Relaxed structures from a DFT study of Y on Al's site at the prismatic stacking fault on (11-20) in AlN (P63mc)

They can include metastable forms and reference structures, such as a clean host or a free molecule. Learned potentials proposed many of the starting structures, and made any amorphous part.

A guest at one site (Al119N120Y), relaxed in r2SCAN:
240
Lattice="9.9579 0 0 0 10.7633 0 -2.4895 0 23.4933" pbc="T T T"
Al 0.009 0.899 0.698
N 3.092 0.898 0.71
Al 4.99 0.899 0.712
N 8.069 0.899 0.709
N 0.602 4.493 0.702
Al 2.5 4.49 0.71
N 5.581 4.49 0.711
Al 7.479 4.49 0.71
Al 0.011 6.283 0.709
N 3.091 6.282 0.714
Al 4.99 6.282 0.714
N 8.069 6.282 0.713
N 0.601 9.871 0.708
Al 2.5 9.87 0.713
N 5.58 9.87 0.713
Al 7.479 9.87 0.712
N 0.602 1.805 2.234
Al 0.012 3.596 2.25
Al 2.501 1.801 2.255
N 5.58 1.802 2.259
Al 7.477 1.802 2.256
N 3.092 3.594 2.261
Al 4.99 3.594 2.262
N 8.07 3.594 2.261
N 0.602 7.185 2.257
Al 2.501 7.183 2.263
N 5.58 7.182 2.265
Al 7.479 7.183 2.263
Al 0.011 8.975 2.259
N 3.091 8.974 2.264
Al 4.989 8.974 2.265
N 8.069 8.975 2.265
Al 0.006 0.904 3.771
N 3.095 0.905 3.801
Al 4.991 0.904 3.808
N 8.065 0.904 3.804
N 0.604 4.504 3.791
Al 2.502 4.497 3.808
N 5.581 4.493 3.813
Al 7.48 4.497 3.811
Al 0.012 6.295 3.809
N 3.091 6.289 3.817
Al 4.99 6.286 3.817
N 8.069 6.291 3.818
N 0.6 9.878 3.806
Al 2.501 9.878 3.813
N 5.579 9.873 3.817
Al 7.477 9.876 3.815
N 0.597 1.808 5.286
Al 2.494 1.803 5.347
Al 0.018 3.604 5.334
N 5.587 1.802 5.358
Al 7.483 1.808 5.356
N 3.09 3.599 5.364
Al 4.991 3.593 5.364
N 8.075 3.603 5.364
N 0.602 7.208 5.354
Al 2.502 7.195 5.365
N 5.579 7.184 5.369
Al 7.477 7.195 5.367
Al 0.01 8.992 5.365
N 3.089 8.984 5.368
Al 4.989 8.976 5.37
N 8.069 8.987 5.372
Al 0.013 0.916 6.836
N 3.115 0.892 6.878
Al 4.991 0.882 6.893
N 8.06 0.918 6.921
Al 2.505 4.525 6.901
N 5.586 4.493 6.914
Al 7.479 4.514 6.906
N 0.609 4.565 6.851
Al 0.002 6.326 6.899
N 3.096 6.312 6.922
Al 4.992 6.286 6.921
N 8.063 6.31 6.925
N 0.591 9.875 6.931
Al 2.493 9.882 6.921
N 5.584 9.857 6.929
Al 7.482 9.882 6.928
N 0.725 1.953 8.163
Al 2.56 1.85 8.396
Al 0.029 3.648 8.351
N 5.517 1.796 8.455
Al 7.404 1.831 8.454
N 3.117 3.64 8.457
Al 4.989 3.593 8.468
N 8.085 3.597 8.457
N 0.6 7.164 8.482
Al 2.495 7.203 8.487
N 5.584 7.17 8.487
Al 7.479 7.208 8.493
Al 0.01 8.969 8.516
N 3.085 8.988 8.48
Al 4.977 8.952 8.484
N 8.07 8.995 8.494
Al 4.971 0.9 10.016
N 3.01 0.992 10.022
N 7.851 1.004 10.03
N 0.598 4.328 10.008
N 5.597 4.415 10.005
Al 2.514 4.467 10.005
Al 7.492 4.477 9.998
Al 0.015 6.262 10.008
N 3.088 6.328 10.008
Al 4.991 6.269 10.007
N 8.082 6.328 10.006
N 5.552 9.801 10.013
Al 2.488 9.858 10.027
Al 7.451 9.892 10.012
Y 0.085 1.265 10.108
N 0.618 9.742 10.069
N 5.515 0.94 11.848
N 3.099 4.399 11.813
N 8.081 4.4 11.809
Al 0.015 4.477 11.836
Al 4.999 4.471 11.813
N 0.613 6.303 11.81
Al 2.513 6.256 11.817
N 5.585 6.329 11.812
Al 7.481 6.26 11.811
N 3.12 9.761 11.819
Al 4.992 9.838 11.82
N 8.068 9.812 11.817
Al 2.575 0.833 11.915
Al 7.4 0.873 11.854
Al 0.025 9.827 11.856
N 0.735 0.806 12.125
Al 2.503 3.55 13.348
N 5.595 3.592 13.346
Al 7.484 3.554 13.342
N 3.098 7.144 13.345
N 8.075 7.145 13.337
Al 0.01 7.157 13.345
Al 4.99 7.182 13.34
Al 2.493 8.924 13.345
Al 7.485 8.934 13.339
N 3.124 1.789 13.409
Al 4.99 1.814 13.381
N 8.071 1.767 13.356
N 0.604 3.569 13.358
N 0.602 8.918 13.378
N 5.593 8.96 13.35
Al 0.017 1.777 13.458
Al 2.492 0.875 14.933
N 5.588 0.889 14.917
Al 7.481 0.869 14.919
Al 0.01 4.475 14.914
N 3.09 4.466 14.901
Al 4.988 4.485 14.9
N 8.071 4.463 14.897
N 0.6 6.26 14.903
Al 2.499 6.254 14.902
N 5.58 6.275 14.896
Al 7.478 6.256 14.897
N 3.088 9.845 14.897
N 8.073 9.842 14.898
Al 0.015 9.851 14.917
Al 4.988 9.863 14.9
N 0.597 0.88 14.998
N 5.579 3.582 16.449
N 3.091 7.161 16.448
Al 4.99 7.168 16.449
N 8.069 7.161 16.445
Al 0.005 1.787 16.505
N 3.096 1.783 16.471
Al 4.992 1.786 16.463
N 8.065 1.785 16.464
N 0.602 3.578 16.463
Al 2.503 3.574 16.457
Al 7.477 3.577 16.453
Al 0.012 7.162 16.453
N 0.603 8.95 16.465
Al 2.5 8.954 16.454
N 5.579 8.961 16.45
Al 7.48 8.954 16.451
N 0.603 0.885 18.038
Al 2.501 0.887 18.018
N 5.58 0.888 18.012
Al 7.476 0.886 18.012
N -1.889 4.478 18.002
Al 0.011 4.48 18.01
N 3.091 4.478 18.005
Al 4.989 4.48 18.002
N 0.601 6.27 18.007
Al 2.501 6.27 18.004
N 5.58 6.272 18.001
Al 7.479 6.27 18.001
N -1.889 9.857 18.002
Al 0.012 9.856 18.011
N 3.091 9.857 18.004
Al 4.99 9.859 18.003
N -1.889 1.791 19.556
Al 0.01 1.79 19.572
N 3.092 1.791 19.562
Al 4.989 1.79 19.558
N 0.601 3.582 19.56
Al 2.501 3.583 19.557
N 5.58 3.583 19.554
Al 7.479 3.583 19.554
N -1.888 7.171 19.55
Al 0.011 7.17 19.555
N 3.091 7.171 19.553
Al 4.99 7.171 19.553
N 0.602 8.961 19.561
Al 2.5 8.963 19.557
N 5.58 8.963 19.555
Al 7.479 8.963 19.554
N 0.602 0.892 21.115
Al 2.5 0.894 21.11
N 5.58 0.893 21.107
Al 7.478 0.893 21.104
N -1.888 4.485 21.101
Al 0.011 4.484 21.107
N 3.091 4.485 21.105
Al 4.989 4.484 21.103
N 0.601 6.276 21.107
Al 2.5 6.276 21.106
N 5.58 6.276 21.104
Al 7.479 6.277 21.103
N -1.889 9.865 21.102
Al 0.011 9.864 21.108
N 3.091 9.864 21.105
Al 4.99 9.864 21.104
N -1.888 1.797 22.646
Al 0.011 1.796 22.657
N 3.091 1.797 22.656
Al 4.989 1.796 22.654
N 0.602 3.588 22.657
Al 2.501 3.589 22.656
N 5.58 3.588 22.654
Al 7.479 3.589 22.65
N -1.888 7.178 22.651
Al 0.011 7.177 22.655
N 3.091 7.177 22.655
Al 4.99 7.177 22.654
N 0.601 8.968 22.658
Al 2.5 8.969 22.657
N 5.58 8.969 22.656
Al 7.479 8.969 22.653

A guest at one site (Al119N120Y), relaxed in r2SCAN:
240
Lattice="9.9579 0 0 0 10.7633 0 -2.4895 0 23.4933" pbc="T T T"
Al 0.012 0.896 0.705
N 3.092 0.896 0.708
Al 4.991 0.897 0.711
N 8.07 0.897 0.71
N 0.603 4.489 0.685
Al 2.502 4.487 0.701
N 5.581 4.488 0.706
Al 7.478 4.487 0.705
Al 0.012 6.281 0.7
N 3.092 6.279 0.708
Al 4.991 6.28 0.711
N 8.07 6.28 0.709
N 0.603 9.87 0.705
Al 2.502 9.868 0.71
N 5.581 9.868 0.712
Al 7.48 9.868 0.711
Al 0.008 3.585 2.222
N 3.097 3.586 2.247
N 0.604 7.183 2.245
N 0.603 1.796 2.254
Al 2.504 1.796 2.257
N 5.582 1.794 2.263
Al 7.48 1.794 2.261
Al 4.994 3.587 2.255
N 8.068 3.586 2.254
Al 2.502 7.177 2.258
N 5.581 7.177 2.263
Al 7.481 7.178 2.26
Al 0.013 8.974 2.254
N 3.093 8.97 2.261
Al 4.991 8.97 2.263
N 8.071 8.972 2.263
N 0.603 4.485 3.741
Al 0.014 0.902 3.808
N 3.092 0.898 3.808
Al 4.992 0.896 3.814
N 8.074 0.901 3.816
Al 2.5 4.482 3.793
N 5.587 4.484 3.805
Al 7.483 4.487 3.806
Al 0.016 6.278 3.789
N 3.092 6.276 3.811
Al 4.992 6.276 3.813
N 8.073 6.279 3.81
N 0.604 9.879 3.802
Al 2.504 9.869 3.811
N 5.582 9.868 3.814
Al 7.479 9.871 3.813
Al 0.02 3.606 5.286
N 3.107 3.573 5.332
Al 4.989 3.575 5.345
N 0.603 7.205 5.318
Al 0.006 8.967 5.336
N 0.594 1.792 5.381
Al 2.503 1.79 5.364
N 5.593 1.786 5.371
Al 7.491 1.795 5.374
N 8.068 3.596 5.374
Al 2.5 7.185 5.357
N 5.586 7.173 5.364
Al 7.481 7.179 5.361
N 3.1 8.971 5.36
Al 4.996 8.965 5.366
N 8.066 8.975 5.366
N 0.7 4.612 6.673
Al 0.019 0.803 6.907
N 3.108 0.878 6.895
Al 4.989 0.867 6.906
N 8.07 0.902 6.937
Al 2.551 4.525 6.856
N 5.514 4.484 6.905
Al 7.403 4.505 6.905
Al 0.017 6.313 6.858
N 3.107 6.319 6.921
Al 4.986 6.29 6.92
N 8.065 6.281 6.919
N 0.602 9.79 6.904
N 5.587 9.844 6.929
Al 2.501 9.855 6.916
Al 7.482 9.864 6.926
Y 0.055 3.535 8.444
N 0.713 1.481 8.488
Al 2.557 1.731 8.486
N 5.525 1.756 8.483
Al 7.406 1.784 8.493
N 3.025 3.584 8.468
Al 4.973 3.563 8.484
N 7.82 3.599 8.487
N 0.603 7.13 8.47
Al 2.498 7.19 8.486
N 5.593 7.161 8.485
Al 7.486 7.187 8.486
Al 0.018 8.915 8.487
Al 4.99 8.942 8.489
N 3.095 8.975 8.482
N 8.083 8.969 8.481
Al 0.025 0.772 10.021
N 3.118 0.926 10.037
Al 4.994 0.868 10.027
N 8.081 0.943 10.003
N 5.505 4.434 10.032
Al 7.4 4.506 10.036
Al 4.983 6.301 10.027
N 8.079 6.339 10.017
N 3.096 6.371 10.031
Al 2.507 9.834 10.031
N 5.593 9.782 10.022
Al 7.487 9.845 10.018
Al 2.564 4.502 10.056
Al 0.03 6.313 10.06
N 0.609 9.694 10.06
N 0.704 4.5 10.192
N 0.607 0.921 11.822
Al 2.505 0.874 11.827
Al 7.493 0.886 11.818
N 5.597 0.951 11.822
N 8.062 4.439 11.829
Al 2.484 6.298 11.839
Al 7.493 6.298 11.833
N 5.599 6.364 11.825
N 3.104 9.786 11.836
N 8.078 9.793 11.825
Al 4.998 9.859 11.83
Al 0.008 4.549 11.897
N 3.113 4.459 11.864
Al 4.988 4.518 11.851
N 0.588 6.419 11.871
Al 0.018 9.825 11.853
Al 0.013 1.812 13.333
N 3.093 1.787 13.343
Al 4.989 1.817 13.336
N 8.078 1.787 13.341
Al 7.475 3.569 13.347
N 0.605 3.599 13.373
Al 2.499 3.572 13.353
N 5.586 3.598 13.356
Al -0.002 7.226 13.396
N 3.099 7.173 13.366
Al 4.989 7.204 13.352
N 8.068 7.179 13.371
Al 2.502 8.949 13.364
N 0.611 8.99 13.394
N 5.585 8.983 13.361
Al 7.472 8.956 13.356
N 0.6 0.917 14.902
Al 2.497 0.894 14.903
N 5.578 0.912 14.896
Al 7.476 0.896 14.898
Al 0.007 4.496 14.922
N 3.088 4.479 14.91
Al 4.985 4.495 14.908
N 8.067 4.481 14.902
N 0.599 6.286 14.921
Al 2.498 6.27 14.912
N 5.575 6.287 14.904
Al 7.471 6.271 14.911
Al 0.007 9.893 14.923
N 3.091 9.868 14.91
Al 4.987 9.884 14.908
N 8.067 9.869 14.906
N 8.068 1.797 16.448
Al 0.01 1.803 16.454
N 3.09 1.796 16.451
Al 4.989 1.801 16.45
N 0.6 3.593 16.462
Al 2.499 3.588 16.458
N 5.579 3.593 16.453
Al 7.477 3.589 16.453
Al 0.009 7.184 16.466
N 3.089 7.179 16.456
Al 4.987 7.183 16.454
N 8.067 7.179 16.455
N 0.599 8.977 16.462
Al 2.499 8.972 16.458
N 5.578 8.976 16.453
Al 7.477 8.972 16.455
N 0.6 0.901 18.003
Al 2.499 0.899 18.003
N 5.579 0.901 18.001
Al 7.478 0.9 18
N -1.89 4.49 18.001
Al 0.009 4.491 18.009
N 3.09 4.489 18.006
Al 4.988 4.49 18.003
N 0.6 6.282 18.011
Al 2.499 6.281 18.007
N 5.578 6.282 18.004
Al 7.477 6.282 18.004
N -1.89 9.871 18.004
Al 0.009 9.873 18.01
N 3.09 9.871 18.007
Al 4.989 9.872 18.004
Al 7.478 3.59 19.549
N -1.889 1.798 19.55
Al 0.01 1.798 19.553
N 3.09 1.798 19.553
Al 4.989 1.797 19.552
N 0.601 3.589 19.554
Al 2.5 3.59 19.554
N 5.579 3.59 19.551
N -1.889 7.181 19.552
Al 0.01 7.181 19.558
N 3.09 7.181 19.556
Al 4.989 7.18 19.554
N 0.601 8.972 19.557
Al 2.5 8.972 19.556
N 5.579 8.972 19.553
Al 7.478 8.973 19.553
N 0.601 0.898 21.102
Al 2.5 0.899 21.103
N 5.58 0.898 21.102
Al 7.479 0.899 21.1
N -1.888 4.489 21.095
Al 0.011 4.488 21.101
N 3.091 4.489 21.103
Al 4.989 4.488 21.101
N 0.602 6.28 21.105
Al 2.5 6.281 21.105
N 5.58 6.28 21.103
Al 7.479 6.281 21.1
N -1.888 9.871 21.102
Al 0.011 9.87 21.105
N 3.091 9.87 21.105
Al 4.989 9.87 21.104
N -1.888 1.797 22.649
N 0.603 3.587 22.648
N 5.58 3.588 22.649
Al 7.479 3.589 22.639
N -1.887 7.181 22.647
Al 0.012 1.796 22.652
N 3.091 1.796 22.654
Al 4.99 1.796 22.653
Al 2.501 3.589 22.651
Al 0.011 7.179 22.653
N 3.091 7.179 22.654
Al 4.99 7.179 22.653
N 0.602 8.971 22.654
Al 2.501 8.971 22.655
N 5.58 8.971 22.653
Al 7.48 8.972 22.65

A guest at one site (Al119N120Y), relaxed in r2SCAN:
240
Lattice="9.9579 0 0 0 10.7633 0 -2.4895 0 23.4933" pbc="T T T"
Al 0.006 0.895 0.671
N 3.094 0.896 0.695
Al 4.991 0.897 0.702
N 8.066 0.895 0.7
N 0.601 4.492 0.692
Al 2.5 4.487 0.704
N 5.579 4.486 0.708
Al 7.479 4.487 0.706
Al 0.011 6.283 0.701
N 3.09 6.279 0.707
Al 4.989 6.279 0.709
N 8.069 6.281 0.709
N 0.601 9.869 0.699
Al 2.501 9.869 0.704
N 5.579 9.867 0.708
Al 7.477 9.867 0.707
N 0.6 1.796 2.193
Al 2.497 1.793 2.241
Al 0.014 3.589 2.238
N 0.601 7.19 2.247
N 5.583 1.795 2.253
Al 7.479 1.797 2.252
N 3.089 3.586 2.258
Al 4.989 3.587 2.259
N 8.071 3.589 2.257
Al 2.501 7.18 2.257
N 5.579 7.179 2.26
Al 7.476 7.181 2.259
Al 0.011 8.977 2.253
N 3.089 8.972 2.256
Al 4.989 8.971 2.26
N 8.07 8.974 2.262
Al 0.013 0.917 3.739
N 3.103 0.885 3.782
Al 4.986 0.889 3.794
N 8.063 0.906 3.817
N 0.6 4.518 3.766
Al 2.497 4.497 3.803
N 5.583 4.487 3.809
Al 7.478 4.489 3.808
Al 0.003 6.282 3.783
N 3.097 6.283 3.806
Al 4.993 6.279 3.812
N 8.063 6.284 3.811
N 0.591 9.868 3.822
Al 2.498 9.865 3.811
N 5.588 9.863 3.815
Al 7.486 9.868 3.819
N 0.69 1.924 5.132
Al 2.546 1.833 5.308
Al 0.015 3.635 5.311
N 0.599 7.114 5.348
N 3.104 8.952 5.345
N 5.512 1.801 5.357
Al 7.408 1.808 5.355
N 3.103 3.628 5.369
Al 4.986 3.61 5.369
N 8.063 3.589 5.368
Al 2.498 7.163 5.363
N 5.583 7.163 5.374
Al 7.48 7.169 5.374
Al 0.015 8.895 5.356
Al 4.987 8.952 5.356
N 8.064 8.971 5.382
Y 0.086 0.895 6.935
N 2.998 0.909 6.933
Al 4.963 0.89 6.929
N 7.838 0.91 6.932
N 0.592 4.45 6.93
Al 2.496 4.495 6.929
N 5.586 4.478 6.932
Al 7.484 4.491 6.929
Al 0.015 6.255 6.93
N 3.085 6.291 6.933
Al 4.987 6.269 6.929
N 8.074 6.284 6.933
N 0.692 9.587 6.93
Al 2.548 9.802 6.928
N 5.513 9.839 6.932
Al 7.406 9.857 6.928
N 5.524 1.795 8.503
Al 7.41 1.826 8.512
N 3.109 3.632 8.495
Al 4.987 3.59 8.498
N 8.071 3.595 8.494
N 0.608 7.116 8.51
Al 2.498 7.186 8.502
N 5.591 7.158 8.486
Al 7.48 7.192 8.491
Al 0.016 8.882 8.51
Al 4.987 8.933 8.51
N 3.111 8.961 8.514
N 8.073 8.98 8.476
Al 2.543 1.851 8.566
Al 0.012 3.618 8.552
N 0.694 1.918 8.745
N 3.123 0.94 10.048
Al 4.999 0.883 10.034
N 8.066 0.965 10.018
N 5.596 4.428 10.023
N 0.61 4.481 10.046
Al 2.502 4.509 10.024
Al 7.487 4.497 10.023
Al 0.011 6.29 10.049
Al 5.001 6.28 10.022
N 3.109 6.351 10.029
N 8.073 6.354 10.026
N 0.599 9.806 10.012
N 5.601 9.796 10.02
Al 2.503 9.864 10.021
Al 7.495 9.865 10.014
Al 0.011 0.922 10.1
Al 2.513 0.874 11.841
N 5.591 0.947 11.832
Al 7.481 0.883 11.83
N 3.098 4.425 11.825
N 8.082 4.429 11.825
Al 0.02 4.505 11.84
Al 4.994 4.49 11.824
Al 2.508 6.283 11.831
N 5.589 6.343 11.827
Al 7.482 6.28 11.829
N 0.612 6.361 11.846
Al 0.021 9.847 11.833
N 3.099 9.784 11.827
N 8.084 9.796 11.82
Al 4.996 9.856 11.824
N 0.617 0.925 11.872
Al 4.991 1.813 13.345
N 8.076 1.784 13.348
Al 2.501 3.563 13.342
N 5.587 3.594 13.345
Al 7.479 3.566 13.34
Al 4.99 7.195 13.348
Al 7.479 8.947 13.344
Al 0.01 1.811 13.361
N 3.1 1.783 13.354
N 0.608 3.593 13.352
Al 0.008 7.199 13.363
N 3.101 7.164 13.359
N 8.075 7.167 13.355
Al 2.5 8.94 13.352
N 0.609 8.972 13.364
N 5.589 8.974 13.352
N 0.602 0.903 14.91
Al 2.499 0.886 14.905
N 5.58 0.903 14.898
Al 7.477 0.886 14.9
Al 0.009 4.492 14.904
N 3.09 4.474 14.897
Al 4.988 4.492 14.898
N 8.069 4.475 14.895
N 0.601 6.281 14.907
Al 2.499 6.264 14.904
N 5.58 6.282 14.899
Al 7.476 6.266 14.902
Al 0.009 9.877 14.906
N 3.091 9.858 14.9
Al 4.988 9.875 14.9
N 8.069 9.86 14.896
N 3.091 1.791 16.449
Al 4.99 1.796 16.448
N 8.069 1.792 16.445
N 0.601 3.588 16.45
Al 2.5 3.583 16.449
N 5.58 3.588 16.445
Al 7.479 3.584 16.446
N 3.09 7.172 16.449
Al 4.989 7.177 16.449
N 8.069 7.173 16.447
N 5.58 8.969 16.446
Al 7.479 8.965 16.447
Al 0.01 1.796 16.455
Al 0.011 7.177 16.453
N 0.601 8.969 16.45
Al 2.5 8.965 16.45
N 0.601 0.895 18.001
Al 2.5 0.894 17.999
N 5.579 0.895 17.997
Al 7.478 0.894 17.994
N -1.889 4.485 17.995
Al 0.01 4.486 17.999
N 3.09 4.484 17.999
Al 4.989 4.485 17.997
N 0.601 6.277 18.002
Al 2.5 6.276 18
N 5.58 6.278 17.999
Al 7.478 6.277 17.998
N -1.889 9.866 17.997
Al 0.01 9.867 18
N 3.09 9.865 18
Al 4.989 9.866 17.998
N -1.889 1.795 19.54
Al 0.01 1.794 19.548
N 3.09 1.795 19.548
Al 4.989 1.794 19.546
N 0.601 3.587 19.548
Al 2.5 3.587 19.549
N 5.579 3.587 19.547
Al 7.479 3.587 19.544
N -1.889 7.176 19.546
N 3.09 7.176 19.55
Al 4.989 7.176 19.549
N 0.601 8.968 19.549
Al 2.5 8.968 19.55
N 5.579 8.968 19.548
Al 7.478 8.968 19.546
Al 0.01 7.176 19.55
N 0.602 0.895 21.095
Al 2.5 0.896 21.097
N 5.579 0.895 21.095
Al 7.478 0.896 21.086
N -1.889 4.487 21.092
Al 0.01 4.486 21.098
N 3.09 4.486 21.099
Al 4.989 4.486 21.097
N 0.601 6.278 21.1
Al 2.5 6.278 21.1
N 5.579 6.278 21.099
Al 7.479 6.279 21.096
N -1.889 9.867 21.095
Al 0.01 9.867 21.098
N 3.09 9.867 21.1
Al 4.989 9.866 21.098
N -1.888 1.798 22.626
Al 0.011 1.795 22.642
N 3.09 1.796 22.646
Al 4.987 1.796 22.644
N 0.601 3.588 22.648
Al 2.5 3.589 22.649
N 5.579 3.588 22.648
Al 7.479 3.589 22.64
N -1.888 7.178 22.644
Al 0.011 7.176 22.649
Al 4.989 7.176 22.65
N 0.601 8.968 22.648
N 5.579 8.969 22.65
Al 7.479 8.968 22.645
N 3.09 7.176 22.651
Al 2.5 8.969 22.65

A guest at one site (Al119N120Y), relaxed in r2SCAN:
240
Lattice="9.9579 0 0 0 10.7633 0 -2.4895 0 23.4933" pbc="T T T"
N 0.6 4.486 0.64
Al 0.011 0.903 0.701
N 3.089 0.898 0.703
Al 4.99 0.897 0.708
N 8.071 0.899 0.709
Al 2.498 4.482 0.688
N 5.584 4.484 0.7
Al 7.48 4.485 0.7
Al 0.014 6.279 0.685
N 3.09 6.275 0.705
Al 4.99 6.276 0.707
N 8.071 6.277 0.704
N 0.602 9.879 0.694
Al 2.502 9.869 0.704
N 5.58 9.868 0.707
Al 7.477 9.87 0.706
Al 0.015 3.606 2.186
N 3.104 3.573 2.229
Al 4.987 3.577 2.241
N 0.601 7.207 2.214
Al 0.004 8.97 2.23
N 0.591 1.794 2.271
Al 2.499 1.789 2.258
N 5.589 1.788 2.263
Al 7.486 1.792 2.266
N 8.064 3.593 2.265
Al 2.498 7.184 2.25
N 5.584 7.175 2.257
Al 7.479 7.176 2.255
N 3.098 8.97 2.252
Al 4.994 8.967 2.258
N 8.064 8.971 2.258
N 0.693 4.615 3.577
Al 0.015 0.818 3.803
N 3.104 0.874 3.791
Al 4.987 0.877 3.803
N 8.064 0.893 3.827
Al 2.548 4.519 3.755
N 5.513 4.49 3.803
Al 7.407 4.493 3.802
Al 0.016 6.325 3.76
N 3.104 6.314 3.815
Al 4.987 6.299 3.816
N 8.064 6.274 3.814
N 0.599 9.802 3.794
Al 2.498 9.849 3.81
N 5.584 9.852 3.82
Al 7.48 9.855 3.821
N 0.692 1.509 5.38
Al 2.549 1.716 5.378
N 5.513 1.765 5.38
Al 7.408 1.771 5.378
Y 0.083 3.583 5.375
N 3.001 3.588 5.379
Al 4.966 3.583 5.379
N 7.835 3.589 5.38
N 0.592 7.142 5.38
Al 2.498 7.176 5.379
N 5.588 7.17 5.38
Al 7.487 7.17 5.379
Al 0.017 8.946 5.378
N 3.086 8.973 5.38
Al 4.989 8.963 5.379
N 8.074 8.965 5.38
N 8.064 0.898 6.929
N 3.102 6.32 6.943
Al 4.984 6.29 6.939
N 8.063 6.281 6.943
N 5.583 9.843 6.938
Al 2.496 9.855 6.945
Al 7.479 9.862 6.935
Al 0.013 0.806 6.95
N 3.104 0.879 6.965
Al 4.985 0.866 6.951
Al 2.545 4.527 7
N 5.512 4.483 6.955
Al 7.406 4.502 6.952
Al 0.014 6.313 6.995
N 0.599 9.791 6.964
N 0.689 4.602 7.178
N 0.6 1.781 8.478
Al 2.498 1.808 8.498
N 5.595 1.779 8.49
Al 7.485 1.812 8.492
N 3.111 3.579 8.524
Al 4.987 3.555 8.519
N 8.071 3.6 8.488
N 0.609 7.192 8.543
Al 2.498 7.202 8.512
N 5.591 7.165 8.499
Al 7.48 7.195 8.507
Al 0.004 8.945 8.532
Al 4.993 8.945 8.503
N 3.105 8.976 8.503
N 8.072 8.978 8.498
Al 0.013 3.575 8.569
Al 0.02 0.901 10.024
Al 4.997 0.895 10.018
N 3.1 0.961 10.023
N 8.083 0.965 10.018
N 5.596 4.417 10.029
Al 2.504 4.472 10.041
Al 7.488 4.484 10.028
Al 0.024 6.262 10.041
N 3.098 6.329 10.022
Al 4.995 6.268 10.02
N 8.084 6.335 10.023
N 0.613 9.82 10.029
N 5.59 9.807 10.02
Al 2.509 9.873 10.022
Al 7.484 9.875 10.02
N 0.611 4.394 10.092
Al 2.507 0.897 11.825
Al 7.487 0.899 11.822
N 0.611 0.97 11.827
N 5.591 0.964 11.82
N 3.108 4.424 11.836
N 8.075 4.426 11.833
Al 5.001 4.49 11.83
N 0.613 6.345 11.839
Al 2.509 6.274 11.829
N 5.59 6.345 11.821
Al 7.485 6.278 11.825
N 3.101 9.807 11.824
N 8.08 9.81 11.821
Al 0.018 9.879 11.828
Al 4.996 9.873 11.823
Al 0.012 4.493 11.862
Al 0.011 1.819 13.348
N 3.099 1.787 13.35
Al 4.99 1.817 13.341
N 8.077 1.788 13.348
Al 2.502 3.567 13.35
Al 7.477 3.567 13.348
Al 0.01 7.205 13.348
N 3.099 7.171 13.35
Al 4.99 7.201 13.34
N 8.076 7.172 13.347
N 0.609 8.984 13.35
Al 2.501 8.95 13.342
N 5.588 8.981 13.346
Al 7.479 8.952 13.34
N 0.611 3.596 13.369
N 5.588 3.596 13.353
N 0.601 0.905 14.898
Al 2.499 0.888 14.899
N 5.58 0.905 14.894
Al 7.477 0.888 14.897
Al 0.009 4.499 14.909
N 3.091 4.481 14.9
Al 4.988 4.498 14.9
N 8.069 4.482 14.897
N 0.601 6.29 14.899
Al 2.499 6.272 14.899
N 5.58 6.288 14.894
Al 7.477 6.272 14.897
Al 0.009 9.88 14.9
N 3.091 9.861 14.895
Al 4.988 9.878 14.897
N 8.069 9.862 14.893
Al 0.011 1.799 16.447
N 3.091 1.794 16.445
Al 4.99 1.798 16.445
N 8.069 1.794 16.443
N 0.602 3.591 16.449
Al 2.501 3.587 16.448
N 5.58 3.591 16.444
Al 7.479 3.587 16.443
Al 0.011 7.182 16.448
N 3.091 7.176 16.445
Al 4.99 7.181 16.445
N 8.069 7.177 16.442
N 0.601 8.974 16.445
Al 2.501 8.969 16.446
N 5.58 8.973 16.443
Al 7.479 8.969 16.444
N 0.601 0.898 17.996
Al 2.5 0.897 17.996
N 5.58 0.898 17.995
Al 7.479 0.897 17.993
N -1.888 4.488 17.989
Al 0.011 4.488 17.996
N 3.091 4.487 17.997
Al 4.989 4.488 17.994
N 0.601 6.28 17.996
Al 2.5 6.279 17.996
N 5.58 6.28 17.995
Al 7.479 6.279 17.992
N -1.888 9.868 17.993
Al 0.011 9.869 17.996
N 3.091 9.868 17.997
Al 4.99 9.869 17.995
N -1.889 1.796 19.542
Al 0.011 1.795 19.545
N 3.091 1.795 19.547
Al 4.989 1.795 19.546
N 0.602 3.587 19.543
Al 2.5 3.588 19.545
N 5.579 3.587 19.543
Al 7.478 3.588 19.534
N -1.888 7.179 19.54
Al 0.011 7.178 19.545
N 3.091 7.178 19.546
Al 4.99 7.178 19.545
N 0.602 8.97 19.545
Al 2.5 8.97 19.547
N 5.58 8.97 19.545
Al 7.479 8.97 19.542
N 0.601 0.896 21.095
Al 2.5 0.896 21.097
N 5.58 0.896 21.097
Al 7.479 0.896 21.092
N -1.888 4.489 21.074
Al 0.011 4.486 21.089
N 3.091 4.487 21.094
Al 4.988 4.487 21.092
N 0.602 6.279 21.095
Al 2.5 6.28 21.097
N 5.58 6.279 21.095
Al 7.48 6.28 21.087
N -1.888 9.869 21.091
Al 0.011 9.867 21.096
N 3.091 9.867 21.098
Al 4.989 9.867 21.097
N -1.888 1.796 22.64
Al 0.012 1.795 22.644
N 3.09 1.794 22.649
Al 4.989 1.793 22.648
N 0.605 3.586 22.635
Al 2.502 3.587 22.642
N 5.577 3.585 22.64
Al 7.475 3.585 22.611
N -1.887 7.182 22.633
Al 0.011 7.177 22.645
N 3.09 7.176 22.649
Al 4.99 7.177 22.647
N 0.601 8.969 22.647
Al 2.5 8.969 22.649
N 5.58 8.971 22.649
Al 7.48 8.973 22.641
